Relaxed surfaces of Y3Mg2Cd (P-3m1)

Miller indices refer to the conventional cell with roughly a = 5.3 Å, c = 6.5 Å. A slab's termination, or an adsorbate's site, needn't be the most stable one. Unless it was free, the lattice is the bulk crystal's, which may come from another functional.

A (10-12) slab (3 Cd, 6 Mg and 9 Y atoms), relaxed in RPBE:
18
Lattice="5.4133 0 0 0 11.4861 0 0 0 20.8351" pbc="T T F"
Mg 0 9.575 7.583
Mg 0 5.767 7.701
Y 2.707 3.767 7.779
Y 2.707 7.695 7.817
Y 2.707 0.025 7.852
Cd 0 1.894 7.854
Y 0 3.832 10.418
Mg 2.707 5.716 10.351
Y 0 7.707 10.394
Cd 2.707 9.575 10.418
Y 0 11.444 10.441
Mg 2.707 1.949 10.484
Cd 0 5.77 12.981
Y 2.707 7.64 12.983
Y 2.707 11.456 13.018
Mg 0 1.897 13.134
Y 2.707 3.898 13.056
Mg 0 9.576 13.253

A (10-12) slab with Cl added as an adsorbate (3 Cd, 1 Cl, 6 Mg and 9 Y atoms), relaxed in RPBE with the first 12 atoms held:
19
Lattice="5.4133 0 0 0 11.4861 0 0 0 20.8351" pbc="T T F"
Mg 0 9.575 6.333
Y 2.707 3.767 6.529
Mg 0 5.767 6.451
Y 2.707 0.025 6.602
Cd 0 1.894 6.604
Y 2.707 7.695 6.567
Mg 2.707 5.716 9.101
Y 0 7.707 9.144
Mg 2.707 1.949 9.234
Y 0 3.832 9.168
Cd 2.707 9.575 9.168
Y 0 11.444 9.191
Mg 5.4 1.896 11.687
Cd 0.002 5.763 11.708
Y 2.708 7.636 11.747
Y 2.711 11.447 11.826
Y 2.711 3.902 11.853
Mg 0.003 9.567 11.949
Cl 2.88 1.929 13.73

A (10-12) slab with Cl added as an adsorbate (3 Cd, 1 Cl, 6 Mg and 9 Y atoms), relaxed in RPBE with the first 12 atoms held:
19
Lattice="5.4133 0 0 0 11.4861 0 0 0 20.8351" pbc="T T F"
Mg 0 9.575 6.333
Y 2.707 3.767 6.529
Mg 0 5.767 6.451
Y 2.707 0.025 6.602
Cd 0 1.894 6.604
Y 2.707 7.695 6.567
Mg 2.707 5.716 9.101
Y 0 7.707 9.144
Mg 2.707 1.949 9.234
Y 0 3.832 9.168
Cd 2.707 9.575 9.168
Y 0 11.444 9.191
Cd 5.404 5.767 11.719
Mg 5.412 1.899 11.847
Y 2.706 3.889 11.812
Y 2.703 7.606 11.773
Mg 0.034 9.578 11.782
Y 2.705 11.483 11.82
Cl 2.341 9.512 13.713
